Relaxed point defects in SrCaHf2O6 (P21/m)

Each is one defect in a periodic cell, named by the atoms that it adds and removes. Nearby atoms may have rearranged, and its site needn't be the most stable one. Unless it was free, the lattice is the bulk crystal's, which may come from another functional.

F in place of one O atom (Ca8FHf16O47Sr8, charge -1), loosely relaxed in r2SCAN+rVV10:
80
Lattice="-11.3063 0 0.001 -5.6326 8.063 -5.7423 -5.6326 -8.063 -5.7423" pbc="T T T"
Hf -19.631 0.019 -11.364
O -10.134 -0.278 -10.289
O -15.537 -0.409 -10.178
O -12.894 0.424 -9.801
F -19.25 0.263 -9.165
Ca -19.871 -2.09 -8.796
Ca -14.179 -1.937 -8.833
Hf -17.045 -0.009 -8.751
O -16.52 1.998 -8.747
O -17.492 -2.025 -8.64
O -11.8 -2.039 -8.588
Hf -11.254 -0.016 -8.613
O -10.79 2.02 -8.599
Hf -11.307 4.05 -8.595
Ca -14.126 1.92 -8.437
Ca -8.493 2.332 -8.344
O -15.299 -0.344 -7.47
O -9.561 4.39 -7.467
O -9.64 -3.673 -7.402
O -15.301 -3.574 -7.417
O -15.257 4.431 -7.442
O -9.718 -0.541 -7.332
O -12.494 -4.311 -6.96
O -12.475 0.275 -6.954
O -18.121 3.722 -6.969
O -18.101 -4.304 -6.944
O -18.075 0.214 -6.916
O -12.431 3.792 -6.895
O -8.797 -6.077 -5.985
Sr -16.899 -1.977 -5.986
O -14.528 2.02 -6.017
O -8.869 2.008 -6.008
Sr -16.814 6.062 -5.962
O -14.474 -6.046 -5.857
Sr -11.26 -2.022 -5.916
Sr -11.284 6.131 -5.877
Hf -14.133 -4.016 -5.756
Hf -14.125 0.005 -5.777
Hf -8.448 -0.013 -5.794
Sr -11.254 -6.059 -5.687
Hf -8.438 -4.043 -5.731
Hf -14.109 4.021 -5.744
Hf -8.442 4.041 -5.704
Hf -8.412 8.026 -5.732
Sr -11.322 2 -5.56
Sr -5.682 1.981 -5.57
Sr -5.651 -6.066 -5.52
O -13.732 -2.001 -5.515
O -8.04 -2.041 -5.489
O -13.773 6.043 -5.453
O -7.956 6.014 -5.519
O -15.755 -0.274 -4.551
O -10.102 -3.774 -4.547
O -4.481 -3.759 -4.532
O -10.073 -0.292 -4.515
O -10.107 4.339 -4.545
O -4.461 4.287 -4.528
O -12.938 0.403 -4.065
O -7.273 0.39 -4.119
O -7.301 3.537 -4.063
O -7.319 -4.471 -4.024
O -12.979 -4.312 -4.048
O -12.966 3.593 -4.048
Ca -14.131 -2.003 -3.101
Ca -8.522 -1.96 -3.098
Hf -11.287 -4.038 -2.889
Hf -11.252 0.008 -2.861
Hf -5.645 -0.007 -2.889
O -10.767 2.028 -2.914
O -5.116 2.007 -2.889
Hf -11.295 4.028 -2.878
Hf -5.672 4.018 -2.882
O -11.757 -2.009 -2.835
O -6.163 -2.015 -2.808
Ca -8.394 1.873 -2.614
Ca -2.763 1.982 -2.647
O -3.977 -0.412 -1.673
O -9.574 -0.349 -1.669
O -6.924 0.366 -1.376
O -12.433 0.257 -1.199

F in place of one O atom (Ca8FHf16O47Sr8, atomic moments summing to 0.6 μB), loosely relaxed in r2SCAN+rVV10:
80
Lattice="-11.3063 0 0.001 -5.6326 8.063 -5.7423 -5.6326 -8.063 -5.7423" pbc="T T T"
O -10.137 -0.273 -10.31
O -15.605 -0.367 -10.215
O -12.922 0.408 -9.792
F -19.086 0.328 -9.336
Ca -19.84 -2.07 -8.803
Ca -14.159 -1.963 -8.845
O -16.496 1.996 -8.724
O -17.47 -2.015 -8.633
O -11.793 -2.032 -8.588
Hf -16.944 -0.017 -8.644
Hf -11.265 -0.013 -8.615
O -10.805 2.015 -8.608
Hf -11.308 4.042 -8.602
Ca -14.089 1.962 -8.42
Ca -8.503 2.283 -8.34
O -15.284 -0.365 -7.459
O -9.583 4.384 -7.452
O -9.629 -3.664 -7.414
O -15.289 -3.585 -7.417
O -9.672 -0.494 -7.377
O -15.264 4.436 -7.435
O -12.481 -4.312 -6.952
O -18.123 3.737 -6.962
O -18.106 -4.298 -6.945
O -18.066 0.215 -6.905
O -12.466 0.262 -6.942
O -12.443 3.792 -6.908
O -8.819 -6.068 -5.997
O -14.522 2.02 -6.011
O -8.86 2.005 -5.996
Sr -16.878 6.038 -5.954
O -14.488 -6.056 -5.907
Sr -16.901 -2.005 -5.939
Sr -11.255 -2.021 -5.928
Sr -11.264 6.084 -5.897
Hf -14.124 -4.022 -5.753
Hf -8.449 -0.01 -5.777
Hf -8.447 -4.038 -5.738
Hf -14.113 0.006 -5.746
Hf -14.113 4.025 -5.741
Hf -8.449 4.033 -5.708
Hf -14.111 8.05 -5.739
Hf -8.429 8.04 -5.743
Sr -11.267 -6.043 -5.633
Sr -11.318 2.015 -5.561
Sr -5.671 -6.056 -5.525
O -13.73 -2.005 -5.497
O -8.05 -2.035 -5.489
Sr -5.681 1.994 -5.547
O -8.003 6.019 -5.51
O -13.733 6.054 -5.448
O -10.109 -3.777 -4.547
O -4.466 -3.772 -4.525
O -15.764 -0.265 -4.547
O -10.09 -0.288 -4.524
O -10.109 4.317 -4.543
O -4.458 4.296 -4.528
O -12.971 -4.369 -4.052
O -12.945 0.421 -4.06
O -7.295 0.389 -4.077
O -7.298 3.564 -4.06
O -7.319 -4.46 -4.036
O -12.964 3.609 -4.048
Ca -14.152 -2.031 -3.09
Ca -8.523 -1.992 -3.117
Hf -11.292 -4.035 -2.884
Hf -11.287 0.007 -2.877
Hf -5.641 -0.006 -2.878
O -10.771 2.022 -2.898
O -5.13 2.008 -2.882
Hf -11.292 4.03 -2.874
Hf -5.66 4.026 -2.874
O -11.776 -2.012 -2.843
O -6.157 -2.019 -2.826
Ca -2.773 2.017 -2.65
Ca -8.392 1.941 -2.638
O -9.594 -0.387 -1.676
O -3.983 -0.432 -1.675
O -6.88 0.329 -1.285
O -12.438 0.25 -1.194

F in place of one O atom (Ca20FHf40O119Sr20, charge +1), loosely relaxed in r2SCAN+rVV10:
200
Lattice="11.3269 -8.063 -5.7437 11.3269 8.063 -5.7437 5.612 -8.063 11.485" pbc="T T T"
O 20.997 0.406 -9.807
Ca 19.785 -2.016 -8.839
Hf 16.998 -4.025 -8.618
O 22.154 -2.017 -8.605
Hf 17.005 0.001 -8.609
O 17.497 2.018 -8.642
O 18.658 -3.619 -7.437
O 18.666 -0.412 -7.439
O 15.809 -4.294 -6.95
O 15.817 0.264 -6.94
O 15.811 3.771 -6.941
O 13.77 -6.077 -6.004
O 13.76 2.021 -5.988
Sr 17.024 -2.013 -5.941
Sr 22.677 -2.018 -5.943
Hf 14.159 -4.042 -5.744
Hf 19.812 -4.026 -5.748
Hf 14.158 -0.004 -5.745
Hf 19.812 0.001 -5.744
Hf 14.156 4.035 -5.744
Sr 16.972 -6.029 -5.584
Sr 11.29 2.008 -5.552
Sr 11.282 -6.042 -5.544
O 14.553 -2.027 -5.493
O 20.211 -2.015 -5.493
Sr 16.943 2.016 -5.546
O 12.532 -8.322 -4.554
O 18.145 -3.777 -4.555
O 12.5 -3.782 -4.548
O 23.807 -3.763 -4.545
O 12.497 -0.27 -4.549
O 18.152 -0.261 -4.547
O 12.506 4.309 -4.539
O 15.311 -4.483 -4.062
O 9.654 -4.449 -4.054
O 20.964 -4.436 -4.06
O 9.65 0.411 -4.054
O 15.304 0.409 -4.054
O 9.654 3.618 -4.057
F 15.284 -7.589 -4.04
O 15.3 3.634 -4.047
Ca 8.449 -2.012 -3.094
Ca 14.099 -2.009 -3.093
Ca 19.759 -2.012 -3.091
Hf 11.329 -8.065 -2.876
O 17.475 -6.067 -2.918
O 11.822 -6.048 -2.897
O 23.121 -6.047 -2.906
Hf 11.31 -4.029 -2.874
Hf 16.97 -4.035 -2.881
Hf 22.628 -4.026 -2.876
O 16.467 -2.024 -2.856
Hf 5.658 -0.006 -2.87
Hf 11.313 -0.001 -2.877
Hf 16.971 -0.001 -2.877
O 6.151 2.013 -2.881
O 11.821 2.011 -2.906
Hf 11.312 4.023 -2.875
Hf 17.094 -8.086 -2.801
O 10.816 -2.019 -2.847
O 22.119 -2.015 -2.847
Ca 8.534 -6.056 -2.659
Ca 19.87 -6.013 -2.654
Ca 25.479 -6.038 -2.653
Ca 8.522 2.013 -2.657
Ca 14.182 2.015 -2.658
Ca 14.147 -5.954 -2.592
O 13.002 -8.481 -1.711
O 18.673 -8.511 -1.699
O 7.329 -3.616 -1.694
O 12.999 -3.649 -1.705
O 18.633 -3.636 -1.702
O 7.326 -0.412 -1.693
O 12.976 -0.419 -1.695
O 18.634 -0.409 -1.695
O 12.973 4.43 -1.686
O 10.15 -7.806 -1.202
O 15.791 -7.783 -1.242
O 21.451 -7.797 -1.192
O 10.142 -4.293 -1.195
O 15.782 -4.315 -1.212
O 21.439 -4.31 -1.209
O 4.503 0.241 -1.153
O 10.132 0.259 -1.198
O 15.789 0.259 -1.203
O 10.139 3.769 -1.202
O 19.374 -6.057 -0.267
O 8.084 -6.048 -0.257
O 25.048 -6.047 -0.255
O 8.091 2.017 -0.255
O 13.735 2.013 -0.257
Sr 16.991 -10.104 -0.158
O 13.734 -6.048 -0.242
Sr 5.707 -2.027 -0.207
Sr 11.34 -2.016 -0.197
Sr 17.004 -2.02 -0.215
Hf 2.754 -0.046 -0.133
Hf 14.136 -8.067 -0.012
Hf 19.815 -8.056 0.034
Hf 25.444 -8.062 -0.006
Hf 8.478 -4.036 -0.007
Hf 14.136 -4.024 0.012
Hf 19.786 -4.043 -0.011
Hf 8.476 -0.001 0
Hf 14.123 -0.004 -0.013
Hf 14.13 4.026 0
O 14.535 -10.08 0.244
Sr 11.269 -6.047 0.196
Sr 16.914 -6.043 0.209
Sr 22.588 -6.042 0.193
O 14.54 -2.016 0.25
O 20.183 -2.021 0.228
Sr 11.266 2.016 0.192
O 20.195 -10.076 0.256
O 3.252 -1.995 0.285
O 8.869 -2.014 0.258
O 18.138 -11.843 1.205
O 12.482 -8.327 1.189
O 18.128 -8.326 1.183
O 23.786 -8.322 1.194
O 6.826 -3.77 1.202
O 12.476 -3.763 1.193
O 18.132 -3.761 1.199
O 12.468 -0.263 1.19
O 18.117 -0.272 1.186
O 6.766 -0.234 1.17
O 15.29 -12.511 1.684
O 15.3 -7.656 1.671
O 9.638 -7.646 1.687
O 20.944 -7.64 1.696
O 9.629 -4.43 1.695
O 15.29 -4.45 1.69
O 20.931 -4.439 1.688
O 9.613 0.404 1.702
O 15.27 0.417 1.687
Ca 8.487 -2.081 2.647
Ca 19.736 -2.063 2.595
Ca 14.088 -10.077 2.651
Ca 19.742 -10.093 2.661
Ca 2.75 -2.086 2.665
Ca 14.067 -2.017 2.651
O 11.807 -6.05 2.837
O 17.458 -6.046 2.846
Hf 16.912 -0.003 2.839
Hf 16.946 -12.107 2.874
O 16.459 -10.085 2.882
O 22.103 -10.075 2.894
Hf 11.299 -8.064 2.868
Hf 16.958 -8.065 2.868
O 6.135 -6.04 2.851
Hf 5.643 -4.021 2.868
Hf 11.308 -4.04 2.871
Hf 16.951 -4.03 2.876
O 5.122 -1.987 2.871
O 10.812 -2.019 2.9
O 16.43 -2.018 2.895
Hf 11.296 0.001 2.869
Ca 8.507 -6.052 3.085
Ca 14.167 -6.062 3.087
Ca 19.821 -6.044 3.098
O 12.965 -11.687 4.048
O 12.963 -8.478 4.048
O 18.622 -8.478 4.046
O 12.967 -3.624 4.047
O 12.967 -0.402 4.045
O 18.619 -11.707 4.05
O 7.298 -3.605 4.059
O 18.615 -3.606 4.057
O 15.772 -12.359 4.544
O 10.119 -7.796 4.545
O 15.77 -7.801 4.534
O 4.465 -4.277 4.543
O 10.114 -4.295 4.535
O 15.776 -4.297 4.549
O 15.79 0.253 4.549
Sr 11.325 -10.08 5.54
Sr 16.983 -10.082 5.54
O 13.709 -6.053 5.486
O 8.062 -6.045 5.493
Sr 11.34 -2.019 5.543
Sr 16.942 -2.034 5.56
Hf 14.113 -12.091 5.742
Hf 8.456 -8.062 5.739
Hf 14.114 -8.066 5.738
Hf 8.464 -4.028 5.737
Hf 14.108 -4.042 5.738
Sr 5.597 -6.046 5.922
Sr 11.245 -6.046 5.938
O 14.517 -10.079 5.994
O 14.5 -2.02 5.989
O 12.453 -11.827 6.937
O 12.45 -8.325 6.942
O 12.455 -3.776 6.938
O 9.595 -7.653 7.447
O 9.619 -4.432 7.424
Hf 11.278 -12.096 8.61
O 10.762 -10.08 8.634
O 6.128 -6.061 8.588
Ca 8.484 -5.99 8.789
O 7.289 -8.523 9.754

F in place of one O atom (Ca8FHf16O47Sr8, charge +1), relaxed in HSE06:
80
Lattice="-11.3063 0 0.001 -5.6326 8.063 -5.7423 -5.6326 -8.063 -5.7423" pbc="T T T"
O -21.376 -0.248 -10.297
O -15.801 -0.22 -10.309
O -12.941 0.407 -9.793
F -18.615 0.464 -9.778
Ca -19.82 -2.078 -8.82
Ca -14.082 -2.081 -8.818
Hf -16.937 -4.028 -8.612
O -17.437 -1.992 -8.615
O -11.748 -2.016 -8.598
Hf -11.268 0.001 -8.615
O -16.43 1.997 -8.645
O -10.79 2.017 -8.632
Hf -16.93 4.026 -8.615
Hf -16.81 -0.022 -8.538
Ca -14.034 2.043 -8.39
Ca -8.464 2.119 -8.334
O -15.269 -3.636 -7.427
O -9.616 -3.638 -7.425
O -15.235 -0.447 -7.437
O -9.597 -0.407 -7.446
O -15.273 4.438 -7.424
O -9.601 4.41 -7.442
O -12.466 -4.283 -6.953
O -18.103 0.268 -6.969
O -18.11 -4.273 -6.941
O -12.447 0.246 -6.933
O -12.464 3.775 -6.944
O -6.816 3.769 -6.948
O -14.494 -6.077 -6.004
O -8.841 -6.048 -6
O -14.51 2.01 -5.995
O -8.855 2.018 -5.978
Sr -16.903 -2.044 -5.898
Sr -11.244 -2.02 -5.938
Sr -16.936 6.028 -5.922
Sr -11.239 6.041 -5.932
Hf -8.462 -8.062 -5.74
Hf -14.109 -4.044 -5.739
Hf -8.457 -4.033 -5.746
Hf -14.095 0 -5.718
Hf -8.458 -0.001 -5.749
Hf -14.114 4.031 -5.742
Hf -8.466 4.036 -5.735
Sr -11.296 -6.028 -5.582
Sr -5.68 -6.042 -5.553
Sr -11.323 2.023 -5.555
O -13.719 -2.023 -5.482
O -8.063 -2.013 -5.5
Sr -5.679 2.02 -5.543
O -8.089 6.049 -5.477
O -13.701 6.065 -5.463
O -10.126 -0.253 -4.555
O -4.47 -0.254 -4.551
O -10.107 -3.772 -4.536
O -4.453 -3.793 -4.535
O -10.113 4.279 -4.533
O -4.453 4.294 -4.534
O -12.953 -4.48 -4.059
O -7.309 -4.428 -4.052
O -7.307 0.42 -4.052
O -7.305 3.646 -4.052
O -12.97 0.416 -4.046
O -12.968 3.628 -4.048
Ca -8.509 -2.068 -3.133
Ca -14.171 -2.024 -3.082
Hf -5.651 -4.029 -2.87
O -11.805 -2.024 -2.856
O -6.139 -2.018 -2.856
Hf -11.323 -0.006 -2.891
Hf -5.648 -0.004 -2.869
O -10.814 2.01 -2.887
O -5.154 2.012 -2.884
Hf -5.636 4.026 -2.868
Ca -2.791 2.024 -2.652
Ca -8.451 2.069 -2.7
O -9.631 -0.46 -1.725
O -3.977 -0.413 -1.693
O -12.464 0.234 -1.186
O -6.805 0.23 -1.155
Hf -8.556 -0.043 -0.131

F in place of one O atom (Ca8FHf16O47Sr8, atomic moments summing to 0.7 μB), relaxed in HSE06:
80
Lattice="-11.3063 0 0.001 -5.6326 8.063 -5.7423 -5.6326 -8.063 -5.7423" pbc="T T T"
O -21.385 -0.253 -10.306
O -15.805 -0.234 -10.309
O -12.95 0.395 -9.785
F -18.635 0.455 -9.764
Ca -19.818 -2.082 -8.829
Ca -14.082 -2.061 -8.839
O -16.433 1.999 -8.663
Hf -16.939 -4.026 -8.613
O -17.443 -1.992 -8.595
O -11.75 -2.018 -8.588
Hf -11.264 0 -8.615
O -10.788 2.016 -8.641
Hf -16.813 -0.019 -8.541
Ca -14.043 2.024 -8.381
Ca -8.465 2.13 -8.319
O -9.584 -0.408 -7.455
O -9.59 4.401 -7.454
O -15.252 -3.641 -7.444
O -9.604 -3.645 -7.432
O -15.222 -0.427 -7.446
O -15.262 4.433 -7.431
O -18.093 0.273 -6.96
O -18.091 -4.276 -6.927
O -12.45 -4.283 -6.94
O -12.438 0.25 -6.932
O -12.447 3.781 -6.931
O -6.81 3.759 -6.943
O -14.492 -6.078 -6.016
O -8.838 -6.048 -6.005
Sr -11.257 -2.019 -5.953
O -14.505 2.014 -5.999
O -8.861 2.017 -5.979
Sr -11.245 6.042 -5.95
Sr -16.909 -2.04 -5.914
Sr -16.947 6.027 -5.942
Hf -14.11 -4.044 -5.742
Hf -8.455 -4.034 -5.746
Hf -14.095 0.001 -5.718
Hf -8.46 -0.001 -5.749
Hf -14.114 4.033 -5.743
Hf -8.466 4.036 -5.735
Sr -11.283 -6.027 -5.569
Sr -5.669 -6.046 -5.537
O -13.726 -2.022 -5.481
O -8.058 -2.013 -5.497
Sr -11.319 2.021 -5.536
Sr -5.667 2.019 -5.524
O -8.088 6.046 -5.478
O -13.698 6.067 -5.455
O -10.132 -0.264 -4.56
O -4.479 -0.252 -4.553
O -10.116 -3.766 -4.543
O -4.469 -3.797 -4.549
O -10.129 4.279 -4.546
O -4.464 4.298 -4.542
O -12.969 -4.468 -4.052
O -7.325 -4.428 -4.039
O -12.978 0.412 -4.041
O -7.321 0.416 -4.041
O -12.981 3.633 -4.035
O -7.316 3.653 -4.046
Ca -8.509 -2.07 -3.148
Ca -14.169 -2.024 -3.095
Hf -11.299 -4.037 -2.874
Hf -5.653 -4.031 -2.873
O -6.14 -2.019 -2.854
Hf -11.324 -0.008 -2.891
Hf -5.651 -0.003 -2.869
O -10.812 2.012 -2.897
O -5.155 2.013 -2.891
Hf -5.637 4.026 -2.868
O -11.81 -2.026 -2.846
Ca -8.462 2.076 -2.696
Ca -2.797 2.017 -2.643
O -9.619 -0.458 -1.737
O -3.967 -0.408 -1.701
O -12.452 0.236 -1.182
O -6.789 0.227 -1.14
Hf -8.555 -0.044 -0.137
Hf -2.83 -0.001 -0.001

F in place of one O atom (Ca8FHf16O47Sr8, charge -1), relaxed in HSE06:
80
Lattice="-11.3063 0 0.001 -5.6326 8.063 -5.7423 -5.6326 -8.063 -5.7423" pbc="T T T"
Hf -19.64 0.017 -11.369
O -10.133 -0.276 -10.288
O -15.536 -0.401 -10.169
O -12.89 0.422 -9.803
F -19.245 0.275 -9.17
Ca -19.865 -2.094 -8.797
Ca -14.177 -1.935 -8.829
Hf -17.039 -0.015 -8.743
O -16.526 1.994 -8.745
O -17.488 -2.027 -8.632
O -11.798 -2.036 -8.59
Hf -11.251 -0.015 -8.614
O -10.788 2.021 -8.599
Hf -11.311 4.049 -8.597
Ca -14.135 1.91 -8.441
Ca -8.501 2.344 -8.342
O -15.287 -0.35 -7.458
O -9.569 4.396 -7.461
O -9.639 -3.675 -7.405
O -15.302 -3.582 -7.416
O -15.261 4.43 -7.439
O -9.716 -0.54 -7.333
O -12.496 -4.306 -6.963
O -12.475 0.272 -6.956
O -18.12 3.724 -6.968
O -18.101 -4.305 -6.946
O -18.076 0.209 -6.917
O -12.429 3.799 -6.894
O -8.804 -6.077 -5.974
Sr -16.891 -1.974 -5.99
O -14.525 2.021 -6.012
O -8.868 2.007 -6.006
Sr -16.813 6.066 -5.967
Sr -11.253 -2.02 -5.922
Sr -11.276 6.129 -5.876
O -14.471 -6.046 -5.847
Hf -14.132 -4.014 -5.752
Hf -14.123 0.005 -5.774
Hf -8.446 -0.013 -5.795
Sr -11.256 -6.048 -5.695
Hf -8.437 -4.042 -5.729
Hf -14.108 4.02 -5.746
Hf -8.441 4.039 -5.705
Hf -8.412 8.027 -5.73
Sr -11.324 1.999 -5.558
Sr -5.684 1.978 -5.571
Sr -5.652 -6.072 -5.518
O -13.729 -2.001 -5.52
O -8.036 -2.04 -5.495
O -13.772 6.045 -5.464
O -7.96 6.013 -5.527
O -10.103 -3.776 -4.547
O -4.482 -3.765 -4.531
O -15.753 -0.274 -4.544
O -10.07 -0.288 -4.514
O -10.106 4.333 -4.546
O -4.459 4.289 -4.529
O -12.938 0.403 -4.065
O -7.271 0.389 -4.12
O -7.301 3.539 -4.064
O -7.318 -4.474 -4.026
O -12.977 -4.313 -4.049
O -12.965 3.592 -4.049
Ca -14.13 -2.002 -3.1
Ca -8.519 -1.957 -3.095
Hf -11.288 -4.036 -2.89
Hf -11.255 0.007 -2.865
Hf -5.648 -0.004 -2.889
O -10.767 2.026 -2.915
O -5.118 2.008 -2.89
Hf -11.294 4.025 -2.879
Hf -5.673 4.021 -2.885
O -11.759 -2.009 -2.838
O -6.162 -2.014 -2.809
Ca -8.397 1.87 -2.614
Ca -2.767 1.983 -2.645
O -9.586 -0.352 -1.68
O -3.988 -0.409 -1.663
O -6.929 0.361 -1.374
O -12.44 0.259 -1.205
